Relaxed structures: Fm-3m Pt(111) on I4/mmm Ca4Sb2O(001)

10 cells of Pt(111) on 3 of Ca4Sb2O(001), with [1-21] along [010]; the film is strained by +0.9% and −2.9% in the plane and +1.5% along its normal. The learned potential PET-MAD placed the film on the substrate, for up to three pairs of terminations. DFT then relaxed up to 6 Å on each side of the interface, with the rest of the substrate held and the rest of the film rigid, and the same atoms of each slab alone.

The interface (Ca36O9Pt60Sb18), relaxed in r2SCAN+rVV10:
123
Lattice="4.679 0 0 0 14.0369 0 0 0 50.4" pbc="T T F"
Ca 0 0 7.644
Ca 0 4.679 7.644
Ca 0 9.357 7.644
Sb 2.336 2.341 7.88
Sb 2.336 7.02 7.88
Sb 2.336 11.699 7.88
O 0 4.677 10.113
O 0 9.356 10.113
O 0 14.035 10.113
Ca 0.001 2.338 10.17
Ca 2.338 4.676 10.169
Ca 0.001 7.017 10.17
Ca 2.338 9.355 10.169
Ca 0.001 11.696 10.17
Ca 2.338 14.034 10.169
Sb 2.339 2.34 12.437
Sb 2.339 7.019 12.437
Sb 2.339 11.697 12.437
Ca 0 0 12.859
Ca 0 4.679 12.859
Ca 0 9.358 12.859
Ca 2.339 2.34 15.613
Ca 2.339 7.019 15.613
Ca 2.339 11.697 15.613
Sb 0 0 16.035
Sb 0 4.679 16.035
Sb 0 9.358 16.035
Ca 2.339 0 18.299
Ca 0 2.34 18.299
O 2.339 2.34 18.299
Ca 2.339 4.679 18.299
Ca 0 7.019 18.299
O 2.339 7.019 18.299
Ca 2.339 9.358 18.299
Ca 0 11.697 18.299
O 2.339 11.697 18.299
Sb 0 0 20.563
Sb 0 4.679 20.563
Sb 0 9.358 20.563
Ca 2.339 2.34 20.985
Ca 2.339 7.019 20.985
Ca 2.339 11.697 20.985
Ca 0 0 23.739
Ca 0 4.679 23.739
Ca 0 9.358 23.739
Sb 2.339 2.34 24.161
Sb 2.339 7.019 24.161
Sb 2.339 11.697 24.161
Ca 4.671 2.338 26.346
O 4.668 4.684 26.254
O 0.016 9.357 26.268
O 4.668 14.029 26.255
Ca 2.33 4.682 26.363
Ca 0.002 7.016 26.365
Ca 2.354 9.357 26.364
Ca 0.002 11.697 26.365
Ca 2.33 14.031 26.363
Sb 2.342 2.338 28.61
Sb 2.346 7.018 28.692
Sb 2.345 11.693 28.692
Ca 4.672 0.024 28.908
Ca 4.672 4.649 28.908
Ca 0.034 9.355 28.892
Pt 1.289 2.329 31.074
Pt 3.633 6.524 31.13
Pt 1.306 7.933 31.144
Pt 1.307 10.763 31.146
Pt 3.634 12.172 31.128
Pt 3.604 0.945 31.349
Pt 3.604 3.714 31.346
Pt 1.295 5.13 31.345
Pt 1.296 13.565 31.343
Pt 3.612 9.348 31.413
Pt 0.588 9.346 33.546
Pt 0.553 0.937 33.594
Pt 0.552 3.718 33.593
Pt 2.898 5.144 33.624
Pt 0.521 6.558 33.558
Pt 2.879 7.923 33.61
Pt 2.879 10.768 33.61
Pt 0.521 12.134 33.557
Pt 2.898 13.547 33.624
Pt 2.868 2.328 33.655
Pt 2.112 0.913 35.901
Pt 4.462 2.326 35.894
Pt 2.112 3.738 35.9
Pt 4.453 5.144 35.898
Pt 2.109 6.544 35.874
Pt 4.456 7.945 35.88
Pt 2.108 9.344 35.89
Pt 4.456 10.743 35.88
Pt 2.109 12.144 35.874
Pt 4.454 13.544 35.898
Pt 3.674 0.921 38.167
Pt 1.335 2.325 38.167
Pt 3.674 3.728 38.167
Pt 1.335 5.132 38.167
Pt 3.674 6.536 38.167
Pt 1.335 7.939 38.167
Pt 3.674 9.343 38.167
Pt 1.335 10.747 38.167
Pt 3.674 12.151 38.167
Pt 1.335 13.554 38.167
Pt 0.562 0.92 40.45
Pt 2.902 2.324 40.45
Pt 0.562 3.727 40.45
Pt 2.902 5.131 40.45
Pt 0.562 6.535 40.45
Pt 2.902 7.938 40.45
Pt 0.562 9.342 40.45
Pt 2.902 10.746 40.45
Pt 0.562 12.149 40.45
Pt 2.902 13.553 40.45
Pt 2.125 0.922 42.773
Pt 4.464 2.326 42.773
Pt 2.125 3.73 42.773
Pt 4.464 5.134 42.773
Pt 2.125 6.537 42.773
Pt 4.464 7.941 42.773
Pt 2.125 9.345 42.773
Pt 4.464 10.748 42.773
Pt 2.125 12.152 42.773
Pt 4.464 13.556 42.773

The strained slab of Fm-3m Pt(111) alone (Pt60), relaxed in r2SCAN+rVV10:
60
Lattice="4.679 0 0 0 14.0369 0 0 0 25.6" pbc="T T F"
Pt 3.588 0.944 7.09
Pt 1.249 2.348 7.089
Pt 3.588 3.751 7.091
Pt 1.249 5.155 7.09
Pt 3.588 6.559 7.091
Pt 1.249 7.962 7.091
Pt 3.588 9.367 7.09
Pt 1.248 10.771 7.089
Pt 3.588 12.174 7.089
Pt 1.249 13.578 7.089
Pt 0.518 0.931 9.388
Pt 2.857 2.335 9.389
Pt 0.518 3.738 9.389
Pt 2.857 5.142 9.389
Pt 0.518 6.546 9.389
Pt 2.858 7.95 9.389
Pt 0.518 9.354 9.389
Pt 2.857 10.758 9.388
Pt 0.518 12.161 9.388
Pt 2.857 13.565 9.389
Pt 2.13 0.921 11.664
Pt 4.47 2.325 11.664
Pt 2.13 3.728 11.664
Pt 4.47 5.132 11.665
Pt 2.13 6.536 11.664
Pt 4.47 7.94 11.665
Pt 2.13 9.344 11.664
Pt 4.469 10.747 11.664
Pt 2.13 12.151 11.664
Pt 4.47 13.554 11.664
Pt 3.719 0.915 13.94
Pt 1.38 2.318 13.94
Pt 3.719 3.722 13.94
Pt 1.38 5.126 13.94
Pt 3.719 6.53 13.94
Pt 1.38 7.933 13.94
Pt 3.719 9.337 13.94
Pt 1.38 10.741 13.94
Pt 3.719 12.144 13.94
Pt 1.38 13.548 13.94
Pt 0.607 0.914 16.223
Pt 2.947 2.317 16.223
Pt 0.607 3.721 16.223
Pt 2.947 5.125 16.223
Pt 0.607 6.529 16.223
Pt 2.947 7.932 16.223
Pt 0.607 9.336 16.223
Pt 2.947 10.74 16.223
Pt 0.607 12.143 16.223
Pt 2.947 13.547 16.223
Pt 2.17 0.916 18.546
Pt 4.51 2.32 18.546
Pt 2.17 3.724 18.546
Pt 4.51 5.127 18.546
Pt 2.17 6.531 18.546
Pt 4.51 7.935 18.546
Pt 2.17 9.338 18.546
Pt 4.51 10.742 18.546
Pt 2.17 12.146 18.546
Pt 4.51 13.55 18.546
